Relaxed structures: I4/mcm CuAl2(110) on P63mc AlN(11-20)

4 cells of CuAl2(110) on 3 of AlN(11-20), with [1-1-1] along [0001]; the film is strained by +2.3% and −3.5% in the plane and +0.6% along its normal. The learned potential PET-MAD placed the film on the substrate, for up to three pairs of terminations. DFT then relaxed up to 6 Å on each side of the interface, with the rest of the substrate held and the rest of the film rigid, and the same atoms of each slab alone.

The interface (120 Al, 24 Cu and 72 N atoms), relaxed in r2SCAN+rVV10:
216
Lattice="4.9718 0 0 0 16.1163 0 0 0 43.2" pbc="T T F"
N 3.107 0.896 6.629
N 0.623 4.478 6.63
N 3.107 6.269 6.629
N 0.623 9.85 6.63
N 3.107 11.641 6.629
N 0.623 15.223 6.63
Al 4.869 0.734 6.8
Al 2.385 4.64 6.797
Al 4.869 6.106 6.8
Al 2.385 10.012 6.797
Al 4.869 11.478 6.8
Al 2.385 15.384 6.797
N 0.591 1.79 8.15
Al 2.488 1.804 8.112
Al 0.001 3.568 8.111
N 3.077 3.582 8.148
N 0.591 7.162 8.15
Al 2.488 7.176 8.112
Al 0.001 8.94 8.111
N 3.077 8.954 8.148
N 0.591 12.534 8.15
Al 2.488 12.548 8.112
Al 0.001 14.312 8.111
N 3.077 14.327 8.148
N 3.063 0.905 9.705
Al 4.963 0.891 9.724
N 0.577 4.468 9.705
Al 2.478 4.482 9.723
N 3.063 6.277 9.705
Al 4.963 6.263 9.724
N 0.577 9.84 9.705
Al 2.478 9.854 9.723
N 3.063 11.649 9.705
Al 4.963 11.635 9.724
N 0.577 15.212 9.705
Al 2.478 15.226 9.723
N 0.582 1.79 11.258
Al 2.478 1.794 11.26
N 3.068 3.582 11.257
Al 4.963 3.579 11.259
N 0.582 7.162 11.258
Al 2.478 7.166 11.26
N 3.068 8.954 11.257
Al 4.963 8.951 11.259
N 0.582 12.534 11.258
Al 2.478 12.538 11.26
N 3.068 14.326 11.257
Al 4.963 14.323 11.259
N 3.066 0.895 12.806
Al 4.963 0.895 12.806
N 0.58 4.477 12.806
Al 2.478 4.477 12.806
N 3.066 6.267 12.806
Al 4.963 6.267 12.806
N 0.58 9.849 12.806
Al 2.478 9.849 12.806
N 3.066 11.64 12.806
Al 4.963 11.64 12.806
N 0.58 15.221 12.806
Al 2.478 15.221 12.806
N 0.58 1.791 14.357
Al 2.478 1.791 14.357
N 3.066 3.581 14.357
Al 4.963 3.581 14.357
N 0.58 7.163 14.357
Al 2.478 7.163 14.357
N 3.066 8.954 14.357
Al 4.963 8.954 14.357
N 0.58 12.535 14.357
Al 2.478 12.535 14.357
N 3.066 14.326 14.357
Al 4.963 14.326 14.357
N 3.066 0.895 15.908
Al 4.963 0.895 15.908
N 0.58 4.477 15.908
Al 2.478 4.477 15.908
N 3.066 6.267 15.908
Al 4.963 6.267 15.908
N 0.58 9.849 15.908
Al 2.478 9.849 15.908
N 3.066 11.64 15.908
Al 4.963 11.64 15.908
N 0.58 15.221 15.908
Al 2.478 15.221 15.908
N 0.58 1.791 17.459
Al 2.478 1.791 17.459
N 3.066 3.581 17.459
Al 4.963 3.581 17.459
N 0.58 7.163 17.459
Al 2.478 7.163 17.459
N 3.066 8.954 17.459
Al 4.963 8.954 17.459
N 0.58 12.535 17.459
Al 2.478 12.535 17.459
N 3.066 14.326 17.459
Al 4.963 14.326 17.459
N 3.056 0.898 19.003
Al 4.951 0.9 18.999
N 0.577 4.487 19.018
Al 2.475 4.486 19.009
Al 0 6.28 19.03
N 3.07 6.28 19.029
N 0.59 9.83 19.028
Al 2.491 9.833 19.029
N 3.073 11.623 19.007
Al 4.97 11.626 19.004
N 0.575 15.23 18.991
Al 2.467 15.224 18.989
N 0.558 1.814 20.537
Al 2.45 1.804 20.541
N 0.587 12.53 20.54
N 3.059 14.309 20.512
Al 4.949 14.316 20.521
N 3.051 3.591 20.56
Al 4.947 3.595 20.567
N 0.598 7.151 20.614
Al 2.5 7.154 20.602
N 3.092 8.95 20.604
Al 0.022 8.953 20.599
Al 2.482 12.524 20.55
Al 2.441 15.227 22.026
N 0.561 15.254 22.025
N 3.03 0.883 22.062
Al 4.914 0.897 22.06
Al 2.456 4.434 22.129
N 0.642 9.894 22.145
N 3.099 11.643 22.124
Al 0.014 11.678 22.112
N 0.564 4.454 22.164
N 3.099 6.217 22.16
Al 0.023 6.253 22.189
Al 2.535 9.858 22.173
N 3.057 14.363 23.543
N 0.512 1.732 23.63
N 3.016 3.434 23.618
Al 2.5 12.61 23.62
N 0.618 12.688 23.55
Al 4.931 14.449 23.61
Al 2.401 1.644 23.671
Al 4.91 3.493 23.68
Al 2.566 7.13 23.694
N 0.676 7.213 23.682
N 3.188 8.916 23.675
Al 0.094 9.006 23.683
Al 2.612 15.375 25.111
Al 0.122 0.628 25.188
Al 2.484 4.168 25.237
Al 0.427 12.229 25.339
Al 0.671 7.097 25.583
Al 3.062 9.064 25.578
Al 0.047 4.299 26.22
Al 2.911 11.91 26.174
Al 3.145 6.406 26.439
Al 0.661 9.832 26.37
Al 4.321 14.169 26.855
Al 1.61 2.042 27.018
Cu 1.833 14.076 27.173
Cu 4.091 2.079 27.428
Cu 2.731 4.156 27.694
Cu 4.583 8.035 27.71
Cu 1.056 6.012 27.758
Cu 3.467 10.161 27.777
Cu 0.425 16.108 27.788
Al 0.796 11.968 28.189
Al 2.859 0.04 28.393
Al 2.116 8.155 28.431
Cu 3.422 12.448 28.53
Al 0.248 3.918 28.733
Al 0.14 1.422 29.848
Al 2.621 2.711 29.779
Al 4.87 9.562 29.805
Al 4.731 14.74 29.818
Al 2.433 5.542 29.88
Al 4.827 6.727 29.882
Al 2.328 10.702 29.985
Al 2.228 13.797 29.95
Al 2.386 0.113 31.228
Al 4.872 4.142 31.228
Al 2.386 8.171 31.228
Al 4.872 12.2 31.228
Cu 4.87 0.113 31.996
Cu 3.627 2.127 32.023
Cu 2.384 4.142 31.996
Cu 1.141 6.157 32.023
Cu 4.87 8.171 31.996
Cu 3.627 10.186 32.023
Cu 2.384 12.2 31.996
Cu 1.141 14.215 32.023
Al 1.143 2.127 32.771
Al 3.629 6.156 32.771
Al 1.143 10.185 32.771
Al 3.629 14.214 32.771
Al 3.609 0.71 34.109
Al 3.644 3.546 34.109
Al 1.123 4.74 34.109
Al 1.158 7.575 34.109
Al 3.609 8.769 34.109
Al 3.644 11.604 34.109
Al 1.123 12.798 34.109
Al 1.158 15.633 34.109
Al 1.14 2.128 35.488
Al 3.626 6.157 35.488
Al 1.14 10.186 35.488
Al 3.626 14.215 35.488
Cu 3.627 2.128 36.184
Cu 1.141 6.157 36.184
Cu 3.627 10.186 36.184
Cu 1.141 14.215 36.184
Cu 4.869 0.111 36.255
Cu 2.383 4.141 36.255
Cu 4.869 8.169 36.255
Cu 2.383 12.199 36.255
Al 2.383 0.115 36.688
Al 4.869 4.144 36.688
Al 2.383 8.174 36.688
Al 4.869 12.203 36.688

The strained slab of I4/mcm CuAl2(110) alone (48 Al and 24 Cu atoms), relaxed in r2SCAN+rVV10:
72
Lattice="4.9718 0 0 0 16.1163 0 0 0 25.6" pbc="T T F"
Al 3.596 0.736 7.276
Al 3.649 3.506 7.275
Al 1.111 4.765 7.276
Al 1.163 7.535 7.275
Al 3.596 8.794 7.276
Al 3.649 11.564 7.275
Al 1.111 12.823 7.276
Al 1.163 15.593 7.275
Al 1.138 2.121 8.436
Al 3.624 6.15 8.436
Al 1.138 10.179 8.436
Al 3.624 14.208 8.436
Cu 4.867 0.107 9.445
Cu 3.624 2.121 9.415
Cu 2.381 4.136 9.445
Cu 1.139 6.151 9.415
Cu 4.867 8.165 9.445
Cu 3.624 10.18 9.415
Cu 2.381 12.194 9.445
Cu 1.139 14.209 9.415
Al 2.381 0.107 10.099
Al 4.867 4.136 10.099
Al 2.381 8.165 10.099
Al 4.867 12.194 10.099
Al 4.914 1.521 11.534
Al 2.338 2.721 11.534
Al 2.428 5.55 11.534
Al 4.824 6.75 11.534
Al 4.914 9.579 11.534
Al 2.338 10.779 11.534
Al 2.428 13.608 11.534
Al 4.824 14.808 11.534
Al 2.386 0.106 12.856
Al 4.872 4.135 12.856
Al 2.386 8.164 12.856
Al 4.872 12.193 12.856
Cu 4.87 0.106 13.623
Cu 2.384 4.135 13.623
Cu 4.87 8.164 13.623
Cu 2.384 12.193 13.623
Cu 3.627 2.12 13.651
Cu 1.141 6.149 13.651
Cu 3.627 10.178 13.651
Cu 1.141 14.207 13.651
Al 1.143 2.12 14.399
Al 3.629 6.149 14.399
Al 1.143 10.178 14.399
Al 3.629 14.207 14.399
Al 3.609 0.703 15.736
Al 3.644 3.539 15.736
Al 1.123 4.732 15.736
Al 1.158 7.568 15.736
Al 3.609 8.761 15.736
Al 3.644 11.597 15.736
Al 1.123 12.79 15.736
Al 1.158 15.626 15.736
Al 1.14 2.12 17.115
Al 3.626 6.149 17.115
Al 1.14 10.178 17.115
Al 3.626 14.208 17.115
Cu 3.627 2.12 17.811
Cu 1.141 6.149 17.811
Cu 3.627 10.178 17.811
Cu 1.141 14.208 17.811
Cu 4.869 0.104 17.882
Cu 2.383 4.133 17.882
Cu 4.869 8.162 17.882
Cu 2.383 12.191 17.882
Al 2.384 0.108 18.316
Al 4.87 4.137 18.316
Al 2.384 8.166 18.316
Al 4.87 12.195 18.316

The interface (120 Al, 24 Cu and 72 N atoms), relaxed in r2SCAN+rVV10:
216
Lattice="4.9718 0 0 0 16.1163 0 0 0 43.2" pbc="T T F"
N 3.107 0.896 6.607
N 0.623 4.478 6.608
N 3.107 6.269 6.607
N 0.623 9.85 6.608
N 3.107 11.641 6.607
N 0.623 15.223 6.608
Al 4.869 0.734 6.779
Al 2.385 4.64 6.776
Al 4.869 6.106 6.779
Al 2.385 10.012 6.776
Al 4.869 11.478 6.779
Al 2.385 15.384 6.776
N 0.591 1.79 8.128
Al 2.488 1.804 8.091
Al 0.001 3.568 8.09
N 3.077 3.582 8.126
N 0.591 7.162 8.128
Al 2.488 7.176 8.091
Al 0.001 8.94 8.09
N 3.077 8.954 8.126
N 0.591 12.534 8.128
Al 2.488 12.548 8.091
Al 0.001 14.312 8.09
N 3.077 14.327 8.126
N 3.063 0.905 9.684
Al 4.963 0.891 9.703
N 0.577 4.468 9.683
Al 2.478 4.482 9.701
N 3.063 6.277 9.684
Al 4.963 6.263 9.703
N 0.577 9.84 9.683
Al 2.478 9.854 9.701
N 3.063 11.649 9.684
Al 4.963 11.635 9.703
N 0.577 15.212 9.683
Al 2.478 15.226 9.701
N 0.582 1.79 11.236
Al 2.478 1.794 11.238
N 3.068 3.582 11.235
Al 4.963 3.579 11.238
N 0.582 7.162 11.236
Al 2.478 7.166 11.238
N 3.068 8.954 11.235
Al 4.963 8.951 11.238
N 0.582 12.534 11.236
Al 2.478 12.538 11.238
N 3.068 14.326 11.235
Al 4.963 14.323 11.238
N 3.066 0.895 12.784
Al 4.963 0.895 12.784
N 0.58 4.477 12.784
Al 2.478 4.477 12.784
N 3.066 6.267 12.784
Al 4.963 6.267 12.784
N 0.58 9.849 12.784
Al 2.478 9.849 12.784
N 3.066 11.64 12.784
Al 4.963 11.64 12.784
N 0.58 15.221 12.784
Al 2.478 15.221 12.784
N 0.58 1.791 14.335
Al 2.478 1.791 14.335
N 3.066 3.581 14.335
Al 4.963 3.581 14.335
N 0.58 7.163 14.335
Al 2.478 7.163 14.335
N 3.066 8.954 14.335
Al 4.963 8.954 14.335
N 0.58 12.535 14.335
Al 2.478 12.535 14.335
N 3.066 14.326 14.335
Al 4.963 14.326 14.335
N 3.066 0.895 15.886
Al 4.963 0.895 15.886
N 0.58 4.477 15.886
Al 2.478 4.477 15.886
N 3.066 6.267 15.886
Al 4.963 6.267 15.886
N 0.58 9.849 15.886
Al 2.478 9.849 15.886
N 3.066 11.64 15.886
Al 4.963 11.64 15.886
N 0.58 15.221 15.886
Al 2.478 15.221 15.886
N 0.58 1.791 17.437
Al 2.478 1.791 17.437
N 3.066 3.581 17.437
Al 4.963 3.581 17.437
N 0.58 7.163 17.437
Al 2.478 7.163 17.437
N 3.066 8.954 17.437
Al 4.963 8.954 17.437
N 0.58 12.535 17.437
Al 2.478 12.535 17.437
N 3.066 14.326 17.437
Al 4.963 14.326 17.437
N 3.058 0.899 18.974
Al 4.951 0.901 18.977
N 0.581 4.476 19.005
Al 2.483 4.479 19.011
Al 0.004 6.269 19.002
N 3.075 6.271 19.007
N 0.59 9.837 18.991
Al 2.487 9.836 18.99
N 3.067 11.626 18.983
Al 4.964 11.627 18.984
N 0.572 15.228 18.972
Al 2.466 15.226 18.974
N 0.561 1.801 20.51
Al 2.453 1.802 20.511
N 3.098 8.943 20.538
N 0.574 12.527 20.522
Al 2.468 12.53 20.526
N 3.05 14.308 20.496
Al 4.94 14.31 20.496
N 3.058 3.599 20.585
Al 4.963 3.591 20.575
Al 2.509 7.148 20.585
N 0.608 7.151 20.561
Al 0.024 8.946 20.555
N 3.041 0.823 21.998
N 0.556 15.225 22.028
Al 2.433 15.188 22.046
Al 4.914 0.877 22.053
Al 0.038 6.278 22.137
N 0.648 9.878 22.083
Al 2.53 9.885 22.06
Al 4.967 11.649 22.102
N 3.072 11.664 22.095
N 0.592 4.489 22.168
Al 2.492 4.453 22.204
N 3.117 6.264 22.184
Al 2.339 1.662 23.461
N 0.553 1.767 23.517
N 3.053 14.32 23.542
Al 4.868 14.279 23.472
N 3.066 3.37 23.639
Al 4.936 3.48 23.633
N 0.712 7.242 23.595
N 3.225 9.06 23.577
N 0.565 12.58 23.593
Al 2.415 12.6 23.623
Al 2.608 7.285 23.704
Al 0.135 9.023 23.664
Al 3.09 10.144 25.152
Al 0.542 6.584 25.342
Al 3.083 2.894 25.518
Cu 4.463 12.366 25.503
Cu 3.239 14.59 25.654
Cu 0.619 10.339 25.901
Cu 2.001 0.625 26.009
Al 0.782 14.573 25.98
Cu 0.635 2.586 26.06
Cu 3.101 6.524 26.065
Cu 4.488 4.631 26.195
Cu 1.839 8.44 26.332
Al 2.098 12.35 26.611
Al 4.347 0.587 26.715
Al 1.854 4.645 26.96
Al 4.339 8.501 26.968
Al 4.446 11.209 28.003
Al 4.319 13.978 28.084
Al 1.891 1.967 28.191
Al 4.322 3.171 28.228
Al 1.965 9.993 28.206
Al 1.9 15.317 28.18
Al 4.369 5.972 28.262
Al 1.845 7.121 28.327
Al 1.917 12.6 29.417
Al 4.351 0.545 29.502
Al 1.89 4.553 29.649
Al 4.373 8.596 29.639
Cu 4.395 12.615 30.215
Cu 1.869 0.525 30.307
Cu 0.631 2.538 30.348
Cu 4.371 4.561 30.347
Cu 1.884 8.598 30.331
Cu 0.666 10.626 30.322
Cu 3.127 14.617 30.275
Cu 3.134 6.578 30.417
Al 3.128 2.545 31.124
Al 0.642 6.574 31.124
Al 3.128 10.603 31.124
Al 0.642 14.632 31.124
Al 0.604 1.125 32.446
Al 0.681 3.97 32.447
Al 3.09 5.154 32.446
Al 3.167 7.999 32.447
Al 0.604 9.183 32.446
Al 0.681 12.028 32.447
Al 3.09 13.212 32.446
Al 3.167 16.057 32.447
Al 3.126 2.546 33.847
Al 0.64 6.575 33.847
Al 3.126 10.604 33.847
Al 0.64 14.633 33.847
Cu 0.637 2.546 34.534
Cu 3.123 6.575 34.534
Cu 0.637 10.604 34.534
Cu 3.123 14.633 34.534
Cu 1.882 0.531 34.557
Cu 4.368 4.561 34.557
Cu 1.882 8.59 34.557
Cu 4.368 12.619 34.557
Al 4.368 0.53 35.491
Al 1.882 4.559 35.491
Al 4.368 8.588 35.491
Al 1.882 12.617 35.491
Al 1.889 1.924 36.696
Al 4.345 3.168 36.694
Al 4.375 5.953 36.696
Al 1.859 7.197 36.694
Al 1.889 9.982 36.696
Al 4.345 11.227 36.694
Al 4.375 14.011 36.696
Al 1.859 15.256 36.694

The strained slab of I4/mcm CuAl2(110) alone (48 Al and 24 Cu atoms), relaxed in r2SCAN+rVV10:
72
Lattice="4.9718 0 0 0 16.1163 0 0 0 25.6" pbc="T T F"
Al 3.159 2.519 7.16
Al 0.673 6.548 7.16
Al 3.159 10.578 7.16
Al 0.673 14.607 7.16
Cu 1.916 0.505 7.732
Cu 0.673 2.519 7.677
Cu 4.402 4.534 7.732
Cu 3.159 6.548 7.676
Cu 1.916 8.563 7.732
Cu 0.673 10.578 7.676
Cu 4.402 12.592 7.732
Cu 3.159 14.607 7.676
Al 4.402 0.505 8.409
Al 1.916 4.534 8.408
Al 4.402 8.563 8.408
Al 1.916 12.592 8.408
Al 1.934 1.912 9.817
Al 4.386 3.127 9.816
Al 4.419 5.941 9.816
Al 1.9 7.156 9.816
Al 1.933 9.97 9.816
Al 4.386 11.185 9.816
Al 4.419 13.999 9.816
Al 1.899 15.214 9.816
Al 4.403 0.504 11.176
Al 1.917 4.534 11.176
Al 4.403 8.563 11.176
Al 1.917 12.592 11.176
Cu 1.916 0.504 11.924
Cu 4.402 4.534 11.924
Cu 1.916 8.563 11.924
Cu 4.402 12.592 11.924
Cu 0.674 2.519 11.973
Cu 3.16 6.548 11.973
Cu 0.674 10.578 11.973
Cu 3.16 14.607 11.973
Al 3.16 2.519 12.744
Al 0.674 6.548 12.744
Al 3.16 10.577 12.744
Al 0.674 14.606 12.744
Al 0.635 1.099 14.066
Al 0.713 3.944 14.067
Al 3.121 5.128 14.066
Al 3.199 7.973 14.067
Al 0.635 9.157 14.066
Al 0.713 12.002 14.067
Al 3.121 13.186 14.066
Al 3.199 16.031 14.067
Al 3.157 2.519 15.467
Al 0.671 6.548 15.467
Al 3.157 10.577 15.467
Al 0.671 14.606 15.467
Cu 1.913 0.505 16.177
Cu 0.669 2.519 16.154
Cu 4.399 4.534 16.177
Cu 3.155 6.548 16.154
Cu 1.913 8.563 16.177
Cu 0.669 10.577 16.154
Cu 4.399 12.592 16.177
Cu 3.155 14.606 16.154
Al 4.4 0.504 17.111
Al 1.914 4.532 17.111
Al 4.4 8.562 17.111
Al 1.914 12.591 17.111
Al 1.921 1.897 18.316
Al 4.377 3.142 18.314
Al 4.407 5.926 18.316
Al 1.891 7.171 18.314
Al 1.921 9.955 18.316
Al 4.377 11.2 18.314
Al 4.407 13.984 18.316
Al 1.891 15.229 18.314
